Relaxed point defects in KBa3MgTa3N8 (P21/c)

Each is one defect in a periodic cell, named by the atoms that it adds and removes. Nearby atoms may have rearranged, and its site needn't be the most stable one. Unless it was free, the lattice is the bulk crystal's, which may come from another functional.

One interstitial N atom (Ba24K8Mg8N65Ta24, charge +2, atomic moments summing to 0.6 μB), loosely relaxed in r2SCAN:
129
Lattice="11.8548 0 -0.0008 0 11.9948 0 -0.2337 0 16.4497" pbc="T T T"
N 3.461 3.746 0.115
N 2.921 8.199 0.141
N 9.49 3.895 0.42
N 11.625 8.675 0.356
N 5.222 8.627 0.503
Ba 10.312 11.107 0.724
Ba 4.309 11.207 0.661
Mg 1.659 3.592 1.06
N 3.92 8.548 1.065
Ta 7.174 8.805 1.055
Mg 7.654 3.443 1.158
Ba 4.571 5.91 1.214
N 7.498 10.74 1.214
Ba 10.268 6.336 1.295
Ta 1.349 8.949 1.286
N 1.583 10.9 1.366
N 0.825 5.174 2.014
N 7.559 1.645 2.176
N 1.72 1.862 2.205
N 6.728 4.852 2.31
Ba 4.772 2.705 2.507
N 7.637 7.918 2.7
Ba 10.705 3.002 2.766
Ta 7.205 11.907 2.799
Ta 1.297 0.157 2.883
N 1.216 8.121 3.042
N 11.207 0.203 3.117
N 5.27 11.872 3.157
Ta 1.51 6.202 3.431
Ta 7.51 6.101 3.481
K 10.1 9.007 3.59
N 3.409 5.752 3.718
K 3.846 9.162 3.698
N 9.328 5.467 3.861
N 8.304 11.391 4.352
N 2.348 11.753 4.514
K 7.498 3.019 4.709
Ta 10.124 0.082 4.762
Ta 4.259 0.181 4.835
K 1.852 3.06 4.819
N 0.512 5.845 5.081
N 6.413 6.255 5.09
N 4.505 2.069 5.228
Ta 10.429 5.949 5.444
Ta 4.461 6.15 5.364
N 9.959 1.892 5.451
Ba 6.901 9.033 5.549
Ba 0.985 8.783 5.843
N 10.934 10.917 6.003
N 10.111 7.694 6.056
N 4.028 7.83 6.092
N 4.963 11.108 6.212
Ba 7.389 0.377 6.943
N 4.2 4.901 6.853
Ta 4.533 2.933 7.03
N 10.053 4.807 6.987
Ba 1.276 0.191 7.085
Mg 9.987 9.469 7.107
Ta 10.364 2.834 7.159
Mg 4.093 9.576 7.22
Ba 7.343 5.199 7.488
Ba 1.49 5.026 7.589
N 0.319 2.699 7.66
N 6.263 2.79 7.752
N 8.147 9.905 7.827
N 2.292 9.829 8.137
N 3.307 2.205 8.299
N 9.313 2.062 8.557
N 11.212 9.211 8.766
Ba 4.192 6.945 8.88
N 5.317 9.333 8.892
Ba 10.201 6.755 8.979
Mg 1.545 2.448 9.324
Ta 7.155 9.161 9.284
Mg 7.518 2.528 9.369
N 7.444 7.179 9.431
Ta 1.114 9.086 9.44
Ba 4.392 11.875 9.355
Ba 10.127 11.643 9.526
N 1.456 7.111 9.599
N 0.615 0.945 10.314
N 7.612 4.302 10.412
N 6.582 1.079 10.459
N 1.763 4.197 10.45
Ba 4.603 3.196 10.688
Ba 10.512 2.989 10.931
Ta 7.146 6.023 10.982
N 7.66 10.121 10.952
Ta 1.259 5.885 11.121
N 1.191 9.979 11.222
N 5.183 5.975 11.259
N 11.171 5.713 11.4
K 3.891 9.005 11.575
K 10.102 8.956 11.692
Ta 1.391 11.876 11.652
Ta 7.395 11.907 11.687
N 3.291 0.402 11.928
N 9.181 0.625 12.17
N 8.251 6.622 12.527
N 2.311 6.412 12.747
K 7.334 2.967 12.887
K 1.724 2.988 12.999
Ta 4.212 5.864 12.958
Ta 10.026 5.882 12.986
N 0.385 0.086 13.339
N 6.255 11.708 13.288
N 4.369 3.995 13.5
Ta 4.312 11.877 13.543
Ba 7.061 8.994 13.598
Ta 10.302 0.043 13.693
N 9.718 4.112 13.752
Ba 0.94 9.255 13.889
N 5.111 6.98 14.191
N 10.856 7.046 14.218
N 3.725 10.201 14.199
N 9.919 10.279 14.269
N 4.095 1.105 15.064
Ba 7.312 5.599 15.108
Mg 4.122 8.434 15.062
N 10.02 1.163 15.288
Ta 4.437 3.068 15.252
Ba 1.171 5.869 15.309
Mg 9.942 8.488 15.29
Ta 10.257 3.169 15.408
Ba 7.228 0.798 15.684
Ba 1.32 1.015 15.77
N 0.243 3.409 15.779
N 6.186 3.232 15.95
N 8.087 8.129 16.16

One interstitial N atom (Ba24K8Mg8N65Ta24, charge -2, atomic moments summing to 0.7 μB), loosely relaxed in r2SCAN:
129
Lattice="11.8548 0 -0.0008 0 11.9948 0 -0.2337 0 16.4497" pbc="T T T"
N 3.531 3.8 0.225
N 9.518 3.958 0.295
N 5.46 8.805 0.535
N 11.37 8.756 0.455
Ba 10.406 11.206 0.729
Ba 4.276 11.118 0.779
Mg 1.631 3.548 1.008
Mg 7.734 3.466 1.125
Ba 4.534 6.226 1.131
Ta 7.268 8.847 1.056
Ta 1.268 8.969 1.146
Ba 10.321 6.326 1.284
N 7.735 10.764 1.299
N 1.589 10.916 1.321
N 1.469 1.761 2.018
N 0.827 5.108 2.042
N 7.832 1.713 2.182
N 6.71 4.86 2.22
Ba 4.837 2.838 2.491
N 7.457 7.864 2.768
Ta 7.404 11.98 2.828
Ba 10.719 3.001 2.883
N 1.461 8.045 2.9
Ta 1.21 0.104 2.993
N 5.447 0.033 3.111
N 11.282 11.228 3.241
Ta 1.571 6.191 3.398
K 4.054 8.975 3.419
K 9.877 8.983 3.425
Ta 7.488 6.052 3.458
N 3.472 5.68 3.696
N 9.363 5.527 3.825
N 2.59 11.425 4.288
N 8.418 11.498 4.414
N 0.201 1.232 4.587
K 1.946 3.219 4.558
Ta 4.366 0.098 4.749
K 7.465 2.983 4.704
Ta 10.405 0.091 4.868
N 0.517 6.015 5.064
N 6.456 6.059 5.123
N 4.294 1.986 5.285
Ta 4.502 6.072 5.351
Ta 10.433 6.054 5.415
N 9.788 1.963 5.536
Ba 0.912 9.071 5.485
Ba 6.957 8.957 5.565
N 4.149 7.793 6.006
N 10.036 7.798 5.999
N 5.089 11.031 6.134
N 10.894 11.098 6.387
Ba 1.499 0.431 6.803
Ba 7.537 0.335 6.917
N 4.136 4.85 6.851
Ta 4.494 2.883 7.049
N 10.128 4.906 6.974
Mg 4.068 9.544 7.1
Ta 10.352 2.906 7.16
Mg 9.991 9.474 7.191
Ba 1.411 5.09 7.527
Ba 7.383 5.096 7.514
N 0.298 2.723 7.731
N 6.268 2.732 7.666
N 2.2 9.834 7.894
N 8.128 9.835 7.915
N 3.345 2.161 8.395
N 9.276 2.244 8.599
N 5.236 9.272 8.831
Ba 4.222 6.863 8.85
N 11.182 9.182 8.886
Ba 10.133 6.818 8.976
Mg 1.56 2.486 9.346
Ta 1.164 9.102 9.327
Ta 7.054 9.113 9.315
Ba 10.398 11.803 9.316
Mg 7.43 2.487 9.373
N 7.348 7.123 9.435
Ba 4.336 11.782 9.388
N 1.548 7.144 9.581
N 6.534 1.009 10.429
N 0.65 1.075 10.471
N 1.765 4.232 10.453
N 7.398 4.254 10.469
Ba 4.57 3.15 10.809
Ba 10.514 3.034 10.918
Ta 7.061 6.018 11.029
N 1.438 10.074 11.046
Ta 1.247 5.921 11.09
N 7.373 10.006 11.061
N 11.142 5.791 11.318
N 5.132 6.085 11.399
K 3.935 8.937 11.623
K 9.957 9.069 11.659
Ta 1.464 11.91 11.704
Ta 7.388 11.859 11.657
N 3.329 0.518 12.021
N 9.248 0.493 11.985
N 8.21 6.616 12.534
N 2.242 6.405 12.752
Ta 10.025 5.932 12.936
K 7.386 2.892 12.967
K 1.635 3.002 13.044
Ta 4.126 5.862 13.073
N 6.333 11.871 13.324
N 0.394 11.922 13.361
N 4.278 3.971 13.548
Ta 10.286 0 13.61
N 9.801 4.129 13.636
Ta 4.38 11.932 13.605
Ba 6.847 9.022 13.771
Ba 0.953 9.175 13.895
N 10.84 7.087 14.177
N 3.916 10.195 14.155
N 9.816 10.282 14.221
N 4.895 6.924 14.424
N 9.96 1.217 15.12
Ba 7.319 5.619 15.128
N 4.111 1.098 15.175
Ta 4.439 3.073 15.322
Ta 10.297 3.19 15.316
Ba 1.164 5.904 15.312
Mg 4.007 8.512 15.348
Mg 9.883 8.513 15.294
N 0.289 3.374 15.677
Ba 7.281 0.758 15.772
Ba 1.351 0.916 15.833
N 6.219 3.199 15.941
N 8.076 8.031 16.111
N 2.225 8.257 16.277

One interstitial K atom (Ba24K9Mg8N64Ta24, charge +1), loosely relaxed in r2SCAN:
129
Lattice="11.8548 0 -0.0008 0 11.9948 0 -0.2337 0 16.4497" pbc="T T T"
N 3.425 3.826 0.033
N 2.533 8.193 0.009
N 9.45 3.943 0.416
N 11.42 8.823 0.352
N 5.568 8.65 0.482
Ba 4.267 10.964 0.613
Ba 10.341 11.225 0.718
Ta 7.398 8.81 0.891
Mg 1.624 3.653 1.014
Ba 4.496 6.093 1.077
Mg 7.632 3.467 1.176
Ta 1.227 8.915 1.212
N 7.651 10.78 1.21
Ba 10.305 6.404 1.279
N 1.614 10.87 1.504
N 1.694 1.906 2.086
N 0.718 5.042 2.142
N 7.548 1.652 2.199
N 6.626 4.829 2.334
Ba 4.769 2.699 2.355
N 7.802 7.759 2.524
Ba 10.659 3.037 2.763
Ta 7.229 11.887 2.776
Ta 1.288 0.26 2.877
N 0.983 7.994 2.97
N 5.275 11.747 3.115
N 11.197 0.308 3.152
K 5.266 8.669 3.171
Ta 7.502 6.066 3.447
Ta 1.418 6.164 3.466
K 10.146 8.973 3.585
N 3.371 5.855 3.683
N 9.271 5.344 3.935
K 2.827 9.521 4.079
N 8.3 11.326 4.354
N 2.378 0.103 4.522
K 7.494 3.004 4.672
K 1.949 3.066 4.731
Ta 10.114 0.018 4.769
Ta 4.333 0.253 4.792
N 6.349 6.448 5.012
N 4.737 2.11 5.19
N 0.456 5.828 5.175
Ta 4.413 6.22 5.326
Ta 10.361 5.874 5.494
N 9.844 1.759 5.59
Ba 7.012 9.079 5.767
N 10.983 10.778 5.916
N 9.988 7.614 6.143
N 3.897 7.884 6.053
Ba 0.827 8.476 6.196
N 4.919 11.113 6.177
N 4.237 4.928 6.804
Ba 7.4 0.461 6.962
Ta 4.591 2.963 6.992
N 10.011 4.74 7.043
Ba 1.254 0.118 7.052
Mg 9.978 9.467 7.13
Ta 10.335 2.77 7.219
Mg 4.068 9.596 7.207
Ba 7.303 5.268 7.45
N 0.309 2.603 7.642
Ba 1.528 4.891 7.586
N 6.289 2.849 7.787
N 8.216 9.998 7.938
N 3.323 2.215 8.216
N 2.327 9.799 8.244
N 9.328 2.027 8.659
N 11.255 9.165 8.729
N 5.358 9.345 8.802
Ba 4.178 6.984 8.879
Ba 10.166 6.719 9.019
Mg 1.567 2.368 9.288
Ta 7.162 9.194 9.325
Mg 7.531 2.55 9.417
N 7.452 7.215 9.417
Ba 4.374 11.863 9.372
Ta 1.116 9.057 9.515
N 1.461 7.073 9.577
Ba 10.128 11.609 9.574
N 0.666 0.864 10.27
N 1.728 4.121 10.396
N 7.526 4.332 10.422
N 6.552 1.087 10.467
Ba 4.636 3.239 10.639
Ba 10.583 2.935 10.973
Ta 7.127 6.074 10.986
N 7.574 10.113 11.024
Ta 1.237 5.81 11.078
N 5.18 6.118 11.317
N 1.131 9.93 11.297
N 11.152 5.648 11.355
K 3.81 8.949 11.671
Ta 1.397 11.839 11.665
Ta 7.372 11.925 11.71
K 10.053 8.988 11.771
N 3.303 0.311 11.934
N 9.179 0.633 12.115
N 8.241 6.654 12.512
N 2.28 6.244 12.704
K 7.34 2.977 12.907
Ta 10.025 5.916 12.948
K 1.761 2.965 13.002
Ta 4.187 5.807 12.991
N 0.398 0.202 13.321
N 6.27 11.771 13.329
N 4.436 3.916 13.425
Ta 4.323 11.864 13.58
Ta 10.309 0.111 13.662
Ba 6.819 8.958 13.655
N 9.706 4.175 13.761
Ba 0.942 9.307 14.045
N 10.901 7.119 14.099
N 3.854 10.156 14.236
N 9.986 10.354 14.227
N 4.9 6.877 14.36
N 4.071 1.097 15.104
Ba 7.307 5.602 15.106
N 9.969 1.229 15.244
Ta 4.426 3.073 15.23
Ba 1.186 5.899 15.209
Mg 9.943 8.543 15.188
Mg 4.025 8.399 15.347
Ta 10.229 3.214 15.409
Ba 7.229 0.798 15.718
Ba 1.351 1.055 15.795
N 0.213 3.43 15.77
N 8.14 8.068 15.898
N 6.143 3.222 15.993

One interstitial Ba atom (Ba25K8Mg8N64Ta24, charge +2), loosely relaxed in r2SCAN:
129
Lattice="11.8548 0 -0.0008 0 11.9948 0 -0.2337 0 16.4497" pbc="T T T"
N 2.768 8.162 0.255
N 9.463 3.886 0.387
N 11.58 8.71 0.379
N 5.64 8.792 0.419
Ba 4.731 5.835 0.648
Ba 4.32 11.113 0.572
Ba 10.444 11.16 0.704
Mg 1.64 3.687 0.952
Ta 7.432 8.872 0.961
Mg 7.637 3.459 1.164
N 7.763 10.833 1.183
Ba 10.31 6.339 1.26
Ta 1.355 8.913 1.3
N 1.713 10.888 1.522
N 1.655 1.969 2.023
N 0.795 5.158 2.019
N 7.449 1.671 2.199
N 6.654 4.887 2.264
Ba 4.771 2.782 2.443
Ba 10.741 3.029 2.727
N 7.519 7.92 2.7
Ta 1.341 0.326 2.841
Ba 4.534 8.374 2.765
Ta 7.26 11.879 2.769
N 11.253 0.317 3.117
N 1.26 8.051 3.098
N 5.328 11.582 3.169
Ta 1.508 6.149 3.443
Ta 7.459 6.106 3.446
K 10.181 8.889 3.609
N 3.45 5.764 3.669
N 9.277 5.436 3.827
N 8.371 11.35 4.322
N 2.439 0.35 4.48
K 2.524 9.806 4.582
K 7.603 3.022 4.658
Ta 10.203 11.963 4.742
Ta 4.387 0.282 4.792
K 1.97 3.074 4.763
N 0.458 5.715 5.084
N 6.363 6.312 5.06
N 4.907 2.109 5.187
Ta 10.361 5.811 5.439
Ta 4.432 6.151 5.364
Ba 6.838 9.122 5.534
N 9.951 1.691 5.595
N 11.076 10.677 5.842
N 3.963 7.862 6.024
N 10.051 7.536 6.131
N 4.789 11.139 6.236
Ba 0.797 8.234 6.341
Ba 7.439 0.458 6.904
N 4.229 4.897 6.854
Ta 4.607 2.926 6.997
N 9.95 4.671 6.966
Ba 1.303 0.147 7.067
Mg 9.949 9.422 7.067
Ta 10.332 2.729 7.231
Mg 4.066 9.553 7.277
Ba 7.302 5.217 7.495
Ba 1.525 4.837 7.605
N 0.279 2.605 7.748
N 8.134 9.95 7.77
N 6.238 2.789 7.897
N 3.275 2.179 8.146
N 2.271 9.773 8.213
N 9.284 1.977 8.639
N 11.203 9.123 8.74
Ba 4.203 6.933 8.92
N 5.324 9.319 8.879
Ba 10.186 6.648 8.991
Ta 7.169 9.171 9.243
Mg 1.591 2.347 9.331
Ba 4.475 11.905 9.331
N 7.476 7.197 9.408
Mg 7.529 2.516 9.463
Ta 1.082 9.037 9.511
N 1.456 7.056 9.563
Ba 10.134 11.558 9.569
N 0.66 0.859 10.3
N 1.813 4.129 10.396
N 7.533 4.339 10.422
N 6.566 1.116 10.597
Ba 4.641 3.248 10.638
N 7.668 10.137 10.894
Ba 10.584 2.882 10.95
Ta 7.154 6.083 10.995
Ta 1.271 5.802 11.078
N 11.19 5.593 11.34
N 1.113 9.906 11.289
N 5.219 6.159 11.382
K 3.866 8.969 11.597
Ta 1.429 11.807 11.653
Ta 7.422 11.878 11.731
K 10.058 8.962 11.771
N 3.354 0.228 11.879
N 9.223 0.586 12.155
N 8.305 6.654 12.501
N 2.302 6.261 12.716
K 7.346 2.957 12.863
Ta 10.07 5.874 12.929
K 1.719 3.007 13.01
Ta 4.2 5.805 13.029
N 0.462 0.142 13.335
N 6.328 11.606 13.347
N 4.424 3.892 13.369
Ta 4.375 11.784 13.526
Ta 10.374 0.058 13.679
N 9.694 4.137 13.736
Ba 6.878 8.901 13.727
Ba 0.997 9.297 14.006
N 10.926 7.07 14.103
N 3.822 10.116 14.213
N 10.06 10.301 14.273
N 4.903 6.805 14.474
N 4.162 1.035 15.032
Ta 4.46 3.003 15.146
Ba 7.453 5.563 15.069
Mg 10.021 8.489 15.243
N 10.066 1.19 15.255
Ba 1.179 5.984 15.283
Ta 10.263 3.188 15.377
Mg 4.066 8.434 15.363
Ba 7.297 0.809 15.699
N 0.234 3.483 15.711
Ba 1.392 1.095 15.753
N 6.143 3.29 15.959
N 8.241 8.017 16.063
N 3.179 3.699 16.373

One interstitial Ba atom (Ba25K8Mg8N64Ta24, charge +1, atomic moments summing to 0.5 μB), loosely relaxed in r2SCAN:
129
Lattice="11.8548 0 -0.0008 0 11.9948 0 -0.2337 0 16.4497" pbc="T T T"
N 2.616 8.252 0.063
N 9.47 3.917 0.359
N 5.587 8.699 0.468
N 11.478 8.757 0.496
Ba 4.326 11.036 0.634
Ba 4.769 5.836 0.69
Ba 10.411 11.195 0.745
Mg 1.636 3.707 0.936
Ta 7.387 8.84 0.984
Mg 7.665 3.454 1.155
N 7.676 10.814 1.173
Ba 10.288 6.36 1.288
Ta 1.337 8.976 1.281
N 1.587 10.988 1.441
N 1.618 2.021 2.034
N 0.785 5.179 1.992
N 7.581 1.671 2.192
N 6.675 4.839 2.281
Ba 4.785 2.762 2.403
Ba 10.715 3.053 2.72
N 7.584 7.897 2.716
Ta 1.304 0.37 2.827
Ta 7.272 11.899 2.761
Ba 4.442 8.255 2.852
N 11.224 0.375 3.142
N 1.359 8.049 3.062
N 5.329 11.767 3.134
Ta 1.522 6.137 3.426
Ta 7.456 6.083 3.461
K 10.208 8.897 3.582
N 3.428 5.645 3.724
N 9.29 5.432 3.827
N 8.366 11.313 4.313
N 2.441 0.381 4.455
K 2.524 9.839 4.561
K 7.582 3.038 4.666
K 2.019 3.113 4.721
Ta 4.385 0.332 4.781
Ta 10.18 11.969 4.752
N 0.456 5.741 5.075
N 6.438 6.198 5.136
N 4.875 2.159 5.202
Ta 10.367 5.821 5.435
Ta 4.486 6.102 5.362
Ba 6.891 9.067 5.51
N 9.873 1.677 5.632
N 11.092 10.682 5.827
N 4.03 7.843 5.978
N 10.067 7.55 6.127
N 4.81 11.149 6.195
Ba 0.825 8.243 6.303
Ba 7.424 0.437 6.91
N 4.232 4.905 6.902
Ba 1.311 0.131 7.037
Ta 4.6 2.937 7.024
N 10.005 4.679 6.982
Mg 9.976 9.43 7.053
Ta 10.328 2.724 7.237
Mg 4.104 9.549 7.227
Ba 7.34 5.177 7.519
Ba 1.52 4.818 7.588
N 0.285 2.57 7.717
N 8.166 9.943 7.778
N 6.241 2.769 7.905
N 3.274 2.161 8.164
N 2.312 9.75 8.195
N 9.298 2.007 8.676
N 11.232 9.134 8.724
N 5.346 9.32 8.846
Ba 4.202 6.941 8.9
Ba 10.175 6.688 8.998
Ta 7.185 9.166 9.239
Mg 1.577 2.333 9.323
Ba 4.465 11.881 9.337
N 7.47 7.188 9.411
Mg 7.525 2.506 9.479
Ta 1.109 9.036 9.493
N 1.465 7.051 9.554
Ba 10.151 11.568 9.556
N 0.66 0.85 10.309
N 1.773 4.112 10.391
N 7.517 4.325 10.449
N 6.561 1.094 10.585
Ba 4.635 3.227 10.643
N 7.671 10.119 10.902
Ba 10.591 2.904 10.978
Ta 7.151 6.079 11.001
Ta 1.269 5.799 11.072
N 11.188 5.631 11.346
N 1.134 9.903 11.276
N 5.215 6.171 11.377
K 3.862 8.96 11.594
Ta 1.434 11.803 11.663
Ta 7.427 11.869 11.723
K 10.074 8.969 11.786
N 3.356 0.236 11.892
N 9.234 0.576 12.139
N 8.299 6.657 12.506
N 2.305 6.234 12.71
K 7.348 2.935 12.882
Ta 10.071 5.898 12.941
K 1.726 3.007 13.029
Ta 4.204 5.789 13.02
N 0.46 0.132 13.343
N 6.338 11.625 13.344
N 4.443 3.88 13.361
Ta 4.384 11.785 13.541
Ta 10.369 0.06 13.683
N 9.702 4.148 13.717
Ba 6.873 8.908 13.736
Ba 0.989 9.299 14.04
N 10.903 7.091 14.141
N 3.875 10.091 14.182
N 10.036 10.311 14.29
N 4.894 6.783 14.471
N 4.156 1.034 15.049
Ba 7.453 5.565 15.063
N 10.038 1.203 15.241
Ta 4.459 3.002 15.15
Ba 1.183 5.984 15.278
Mg 9.995 8.514 15.296
Ta 10.267 3.195 15.359
Mg 4.048 8.416 15.354
Ba 7.271 0.797 15.703
N 0.239 3.473 15.692
Ba 1.406 1.084 15.777
N 6.142 3.281 15.97
N 8.187 8.012 16.054
N 3.18 3.712 16.365

One interstitial Mg atom (Ba24K8Mg9N64Ta24, charge +2), relaxed in r2SCAN:
129
Lattice="11.8548 0 -0.0008 0 11.9948 0 -0.2337 0 16.4497" pbc="T T T"
N 9.497 3.848 0.122
N 5.565 8.493 0.435
N 11.424 8.621 0.434
Ba 10.165 10.948 0.633
Ba 4.348 10.711 0.682
N 3.823 3.58 0.753
Mg 7.636 3.585 0.95
Mg 1.758 3.478 1.121
Ta 1.322 8.793 1.056
Ba 10.332 6.229 1.193
Ta 7.251 8.851 1.216
N 1.575 10.767 1.177
Ba 4.287 6.269 1.263
N 7.352 10.87 1.346
Mg 3.792 1.582 1.359
N 6.854 5.19 1.926
N 1.86 1.621 2.062
N 7.713 1.86 2.108
N 0.821 4.935 2.168
Ba 10.658 2.863 2.443
Ta 1.269 11.924 2.708
Ta 7.112 0.22 2.778
N 5.079 0.553 2.828
N 1.577 7.943 2.831
N 11.177 0.039 2.97
N 7.432 8.052 3.036
Ba 5.15 3.443 3.283
Ta 7.528 6.141 3.4
Ta 1.534 6.109 3.468
K 10.045 9.012 3.491
K 4.155 8.914 3.584
N 9.381 5.553 3.758
N 3.395 5.579 3.882
N 2.316 11.391 4.29
N 8.208 11.847 4.4
Ta 4.123 0.149 4.573
Ta 10.166 0.169 4.674
K 1.523 3.009 4.67
K 7.987 3.002 4.87
N 6.39 5.694 4.954
N 0.478 6.12 5.115
N 10.498 1.99 5.274
Ta 10.388 6.057 5.395
N 3.952 1.85 5.505
Ta 4.506 5.988 5.466
Ba 1.034 8.954 5.559
N 5.069 10.892 5.609
Ba 7.051 8.785 5.717
N 10.925 10.952 5.894
N 9.931 7.773 6.036
N 4.325 7.745 6.082
Ba 1.368 0.333 6.896
N 10.105 4.844 6.913
Ba 7.111 0.132 7.013
N 4.141 4.822 7.001
Mg 4.174 9.601 6.971
Ta 10.466 2.87 7.067
Mg 10.079 9.583 7.104
Ta 4.413 2.828 7.183
Ba 1.418 5.142 7.546
N 6.247 2.649 7.575
Ba 7.381 5.023 7.573
N 0.345 2.737 7.774
N 2.355 9.908 7.831
N 8.342 9.832 8.139
N 9.242 2.105 8.321
N 3.405 2.079 8.622
N 5.388 9.438 8.628
N 11.337 9.4 8.747
Ba 4.272 6.936 8.914
Ba 10.086 7.037 8.865
Mg 7.447 2.409 9.281
Ta 1.286 9.189 9.252
Mg 1.576 2.496 9.406
N 1.523 7.202 9.437
Ta 7.081 9.148 9.397
Ba 10.217 11.805 9.463
N 7.268 7.144 9.556
Ba 4.136 11.637 9.608
N 6.488 0.966 10.338
N 7.585 4.195 10.362
N 1.575 4.305 10.422
N 0.62 1.082 10.511
Ba 10.526 3.211 10.682
N 1.774 10.148 10.931
Ba 4.585 2.97 10.968
Ta 1.173 6.046 10.987
Ta 7.081 5.871 11.059
N 11.062 6.043 11.236
N 7.153 10.014 11.196
N 5.134 5.663 11.357
K 9.79 8.967 11.694
Ta 1.422 11.896 11.727
Ta 7.251 11.902 11.685
K 4.19 8.964 11.777
N 9.124 0.469 11.988
N 3.143 0.662 12.378
N 2.24 6.596 12.581
N 8.161 6.33 12.67
K 1.416 3.036 12.94
Ta 10.073 5.874 12.925
K 7.658 3.032 13.007
Ta 4.037 5.866 12.983
N 0.224 11.599 13.251
N 6.208 0.094 13.365
N 10.341 4.023 13.502
Ta 10.164 11.882 13.571
Ba 1.037 8.97 13.7
Ta 4.312 0.044 13.84
N 3.768 4.169 13.948
N 4.96 7.096 14.05
Ba 6.892 9.257 13.959
N 10.87 7.051 14.162
N 9.567 10.229 14.25
N 3.956 10.263 14.347
N 10.077 1.117 15.104
Ba 1.164 5.718 15.129
Mg 4.026 8.373 15.239
Ta 10.419 3.094 15.254
Ba 7.068 5.923 15.265
Mg 9.942 8.446 15.263
Ta 4.402 3.115 15.498
Ba 1.174 0.681 15.581
N 4.071 1.094 15.561
N 6.253 3.329 15.672
Ba 7.314 0.92 15.761
N 0.355 3.199 15.885
N 2.276 8.039 16.196
N 8.269 8.2 16.404

One interstitial Mg atom (Ba24K8Mg9N64Ta24, charge +1, atomic moments summing to 0.5 μB), loosely relaxed in r2SCAN:
129
Lattice="11.8548 0 -0.0008 0 11.9948 0 -0.2337 0 16.4497" pbc="T T T"
N 9.488 3.839 0.125
N 5.569 8.446 0.392
N 11.427 8.633 0.472
N 3.805 3.597 0.723
Ba 4.38 10.708 0.669
Ba 10.136 10.94 0.695
Mg 7.63 3.588 0.968
Ta 1.346 8.791 1.041
Mg 1.75 3.491 1.116
Ba 10.345 6.221 1.206
Ta 7.221 8.841 1.233
N 1.634 10.756 1.158
Mg 3.769 1.585 1.319
Ba 4.28 6.261 1.309
N 7.298 10.845 1.389
N 6.841 5.192 1.931
N 1.836 1.641 2.033
N 7.702 1.872 2.146
N 0.805 4.93 2.18
Ba 10.675 2.813 2.428
N 4.992 0.522 2.707
Ta 1.334 11.92 2.694
Ta 7.075 0.251 2.849
N 1.671 7.922 2.794
N 11.257 0 2.983
N 7.333 8.047 3.062
Ba 5.164 3.395 3.303
Ta 7.495 6.144 3.413
Ta 1.538 6.106 3.468
K 9.93 9.039 3.52
K 4.191 8.945 3.595
N 9.369 5.611 3.752
N 3.371 5.524 3.914
N 2.389 11.407 4.272
N 8.351 11.701 4.327
Ta 4.215 0.17 4.56
K 1.537 3.003 4.64
Ta 10.236 0.135 4.681
K 8.038 3.044 4.833
N 6.38 5.677 4.977
N 0.469 6.176 5.104
N 10.501 1.995 5.256
Ta 10.382 6.089 5.39
N 3.925 1.847 5.526
Ta 4.491 5.968 5.48
Ba 1.046 8.993 5.512
N 5.082 10.857 5.63
Ba 7.025 8.787 5.747
N 10.992 10.956 5.948
N 4.288 7.726 6.087
N 9.918 7.792 6.053
Ba 7.166 0.202 6.847
Ba 1.453 0.362 6.86
N 10.12 4.855 6.897
Ta 10.473 2.876 7.044
N 4.125 4.814 7.022
Mg 4.156 9.583 6.981
Mg 10.077 9.595 7.117
Ta 4.398 2.821 7.197
Ba 1.4 5.158 7.522
N 6.227 2.652 7.614
Ba 7.383 5.002 7.572
N 0.346 2.743 7.767
N 2.321 9.915 7.811
N 8.306 9.847 8.117
N 9.233 2.129 8.297
N 3.388 2.068 8.635
N 5.347 9.379 8.66
N 11.303 9.396 8.797
Ba 4.264 6.908 8.927
Ba 10.076 7.033 8.862
Ta 1.27 9.196 9.247
Mg 7.444 2.396 9.286
Mg 1.562 2.498 9.404
N 1.51 7.207 9.427
Ta 7.065 9.154 9.393
Ba 10.215 11.823 9.437
N 7.291 7.152 9.575
Ba 4.172 11.638 9.588
N 6.48 1 10.395
N 7.625 4.197 10.362
N 1.562 4.311 10.414
N 0.607 1.095 10.527
Ba 10.512 3.229 10.672
N 1.781 10.157 10.917
Ba 4.576 2.956 10.967
Ta 1.163 6.054 10.979
Ta 7.096 5.864 11.064
N 7.124 10.027 11.191
N 5.147 5.635 11.34
N 11.056 6.059 11.251
K 9.762 8.971 11.685
Ta 1.425 11.899 11.723
Ta 7.253 11.907 11.708
K 4.199 8.981 11.764
N 9.137 0.449 11.993
N 3.154 0.664 12.361
N 2.247 6.608 12.556
N 8.157 6.32 12.69
K 1.406 3.027 12.931
Ta 10.07 5.873 12.941
K 7.648 3.033 13.028
Ta 4.044 5.873 12.958
N 0.231 11.598 13.254
N 6.226 0.099 13.399
N 10.341 4.016 13.498
Ta 10.169 11.872 13.584
Ba 1.021 8.966 13.691
Ta 4.317 0.052 13.833
N 3.76 4.189 13.939
N 4.968 7.119 14
Ba 6.891 9.269 13.985
N 10.867 7.038 14.191
N 9.582 10.215 14.259
N 3.967 10.268 14.33
N 10.071 1.111 15.117
Ba 1.189 5.7 15.116
Mg 4.019 8.366 15.219
Ta 10.411 3.091 15.255
Ba 7.032 5.953 15.3
Mg 9.953 8.448 15.295
N 4.053 1.108 15.544
Ta 4.398 3.128 15.483
Ba 1.165 0.672 15.593
N 6.25 3.337 15.677
Ba 7.304 0.919 15.825
N 0.345 3.204 15.881
N 2.259 8.024 16.151
N 8.286 8.21 16.447
